Relaxed structures from a DFT study of the aqueous oxidation of the Ge-H bond of GeH(SiH3)(OH)-H (a cluster model of SiGe) by peracetic acid; 3 further explicit waters, one-step oxidation

They can include metastable forms and fragments. Learned potentials proposed many of the starting structures.

The reactants' complex (2 C, 1 Ge, 16 H, 7 O and 1 Si atoms, singlet), relaxed in B3LYP-D4 in a continuum of water:
27
pbc="F F F"
O 1.398 0.155 0.206
Ge 2.132 0.695 -1.394
Si 0.247 1.034 -2.826
H 2.961 1.96 -1.096
O -0.642 1.259 1.363
O -1.509 1.565 0.268
C -2.484 0.645 0.077
C -3.424 1.096 -1
O -2.567 -0.387 0.709
O 3.015 -0.751 2.163
O -0.203 -2.075 0.416
O 1.182 -2.724 2.699
H 2.067 -0.1 0.899
H 3.063 -0.452 -1.836
H 0.7 0.959 -4.239
H -0.753 -0.031 -2.57
H -0.363 2.362 -2.578
H 0.635 -2.55 3.48
H -3.059 1.99 -1.52
H -4.396 1.316 -0.529
H -3.566 0.269 -1.709
H 3.084 -0.138 2.911
H 2.394 -1.462 2.464
H 0.388 -1.31 0.22
H -1.059 -1.65 0.606
H 0.593 -2.537 1.924
H 0.169 0.862 0.893

The products' complex (2 C, 1 Ge, 16 H, 7 O and 1 Si atoms, singlet), relaxed in B3LYP-D4 in a continuum of water:
27
pbc="F F F"
O -0.698 1.596 1.039
Ge 1.077 1.47 0.757
Si 1.726 3.149 -0.812
H -1.449 0.577 -1.781
O -2.119 0.559 -1.078
O 0.778 0.452 -2.056
C 1.115 -0.453 -1.297
C 1.334 -1.873 -1.729
O 1.303 -0.249 0.001
O -2.269 -2.087 -0.359
O -1.403 -0.081 3.046
O -0.312 -2.104 1.58
H -0.979 1.042 1.818
H 1.783 1.225 2.095
H 2.158 4.345 -0.047
H 0.558 3.482 -1.655
H 2.858 2.634 -1.616
H 0.388 -1.597 1.129
H 1.277 -1.958 -2.821
H 2.308 -2.231 -1.364
H 0.558 -2.504 -1.267
H -3.16 -2.244 -0.013
H -2.263 -1.134 -0.633
H -0.897 0.057 3.861
H -0.992 -0.875 2.612
H -1.652 0.965 -0.308
H -1.028 -2.163 0.899
